Relaxed structures: R-3m Bi2Te2S(0001) on F-43m InP(111)B

4 cells of Bi2Te2S(0001) on 4 of InP(111)B, with [2-1-10] along [10-1]; the film is strained by −2.3% and −2.3% in the plane and +2.5% along its normal. The learned potential PET-MAD placed the film on the substrate, for up to three pairs of terminations. DFT then relaxed up to 6 Å on each side of the interface, with the rest of the substrate held and the rest of the film rigid, and the same atoms of each slab alone.

The interface (24 Bi, 28 In, 28 P, 12 S and 24 Te atoms), relaxed in r2SCAN+rVV10:
116
Lattice="8.3241 0 0 -4.162 7.2089 0 0 0 67.2" pbc="T T F"
P -2.079 6.01 6.614
In -2.077 3.839 8.182
In -3.952 7.098 8.188
In -0.203 7.091 8.189
P 6.247 1.202 8.771
In 2.088 3.614 9.073
P 2.087 1.191 9.362
P -0.014 4.817 9.362
P 4.189 4.822 9.363
In 6.242 1.203 11.551
In 2.081 1.203 11.888
In 0.002 4.806 11.887
In 4.161 4.806 11.889
P 0 2.403 12.648
P 4.162 2.403 12.648
P -2.081 6.007 12.648
P 2.081 6.007 12.648
In 0 2.403 15.197
In 4.162 2.403 15.197
In -2.081 6.007 15.197
In 2.081 6.007 15.197
P 0 0 16.046
P 4.162 0 16.046
P -2.081 3.604 16.046
P 2.081 3.604 16.046
In 0 0 18.595
In 4.162 0 18.595
In -2.081 3.604 18.595
In 2.081 3.604 18.595
P 2.081 1.202 19.445
P 6.243 1.202 19.445
P 0 4.806 19.445
P 4.162 4.806 19.445
In 2.081 1.202 21.993
In 6.243 1.202 21.993
In 0 4.806 21.993
In 4.162 4.806 21.993
P 0 2.403 22.843
P 4.162 2.403 22.843
P -2.081 6.007 22.843
P 2.081 6.007 22.843
In -0.011 2.377 25.389
In 4.149 2.403 25.401
In -2.107 6.013 25.388
In 2.09 6.016 25.389
P -2.058 3.617 26.245
P 2.036 3.62 26.248
P -0.008 7.17 26.242
P 4.156 7.202 26.209
In 4.149 0.448 28.748
In 2.472 3.36 28.751
In 5.835 3.366 28.75
In 4.155 7.194 28.757
P 2.007 1.151 29.837
P 6.297 1.151 29.822
P 4.152 4.866 29.837
Te -0.034 2.415 32.575
Te 4.124 2.389 32.596
Te -2.094 5.978 32.558
Te 2.02 5.975 32.573
Bi 2.036 3.592 34.408
Bi 6.199 3.595 34.392
Bi -0.047 7.195 34.392
Bi 4.119 7.195 34.376
S 2.015 1.168 36.172
S 6.235 1.169 36.163
S -0.039 4.792 36.199
S 4.125 4.822 36.173
Bi -0.039 2.387 37.947
Bi 4.123 2.387 37.947
Bi -2.12 5.992 37.947
Bi 2.042 5.992 37.947
Te 2.042 3.589 39.769
Te 6.204 3.589 39.769
Te -0.039 7.193 39.769
Te 4.123 7.193 39.769
Te 2.042 1.186 43.028
Te 6.204 1.186 43.028
Te -0.039 4.79 43.028
Te 4.123 4.79 43.028
Bi -0.039 2.387 44.85
Bi 4.123 2.387 44.85
Bi -2.12 5.992 44.85
Bi 2.042 5.992 44.85
S 2.042 3.589 46.623
S 6.204 3.589 46.623
S -0.039 7.193 46.623
S 4.123 7.193 46.623
Bi 2.042 1.186 48.397
Bi 6.204 1.186 48.397
Bi -0.039 4.79 48.397
Bi 4.123 4.79 48.397
Te -0.039 2.387 50.218
Te 4.123 2.387 50.218
Te -2.12 5.992 50.218
Te 2.042 5.992 50.218
Te 2.042 3.589 53.478
Te 6.204 3.589 53.478
Te -0.039 7.193 53.478
Te 4.123 7.193 53.478
Bi 2.042 1.186 55.299
Bi 6.204 1.186 55.299
Bi -0.039 4.79 55.299
Bi 4.123 4.79 55.299
S -0.038 2.387 57.064
S 4.124 2.387 57.064
S -2.119 5.991 57.064
S 2.043 5.991 57.064
Bi 2.04 3.597 58.844
Bi 6.202 3.597 58.844
Bi -0.041 7.202 58.844
Bi 4.121 7.202 58.844
Te 2.043 1.197 60.663
Te 6.205 1.197 60.663
Te -0.038 4.801 60.663
Te 4.124 4.801 60.663

The strained slab of R-3m Bi2Te2S(0001) alone (24 Bi, 12 S and 24 Te atoms), relaxed in r2SCAN+rVV10:
60
Lattice="8.3241 0 0 -4.162 7.2089 0 0 0 43.2" pbc="T T F"
Te -0.027 2.374 7.559
Te 4.136 2.374 7.559
Te -2.107 5.979 7.559
Te 2.055 5.979 7.559
Bi 2.053 3.578 9.377
Bi 6.214 3.578 9.377
Bi -0.028 7.182 9.377
Bi 4.134 7.182 9.377
S 2.049 1.17 11.159
S 6.211 1.17 11.159
S -0.032 4.774 11.159
S 4.13 4.774 11.159
Bi -0.037 2.369 12.925
Bi 4.125 2.369 12.925
Bi -2.118 5.974 12.925
Bi 2.044 5.974 12.925
Te 2.044 3.571 14.747
Te 6.206 3.571 14.747
Te -0.037 7.175 14.747
Te 4.125 7.175 14.747
Te 2.044 1.168 18.006
Te 6.206 1.168 18.006
Te -0.037 4.772 18.006
Te 4.125 4.772 18.006
Bi -0.037 2.369 19.828
Bi 4.125 2.369 19.828
Bi -2.118 5.974 19.828
Bi 2.044 5.974 19.828
S 2.044 3.571 21.601
S 6.206 3.571 21.601
S -0.037 7.175 21.601
S 4.125 7.175 21.601
Bi 2.044 1.168 23.375
Bi 6.206 1.168 23.375
Bi -0.037 4.772 23.375
Bi 4.125 4.772 23.375
Te -0.037 2.369 25.197
Te 4.125 2.369 25.197
Te -2.118 5.974 25.197
Te 2.044 5.974 25.197
Te 2.044 3.571 28.456
Te 6.206 3.571 28.456
Te -0.037 7.175 28.456
Te 4.125 7.175 28.456
Bi 2.044 1.168 30.278
Bi 6.206 1.168 30.278
Bi -0.037 4.772 30.278
Bi 4.125 4.772 30.278
S -0.036 2.369 32.043
S 4.126 2.369 32.043
S -2.117 5.973 32.043
S 2.045 5.973 32.043
Bi 2.042 3.579 33.822
Bi 6.204 3.579 33.822
Bi -0.039 7.184 33.822
Bi 4.123 7.184 33.822
Te 2.045 1.179 35.641
Te 6.207 1.179 35.641
Te -0.036 4.784 35.641
Te 4.126 4.784 35.641
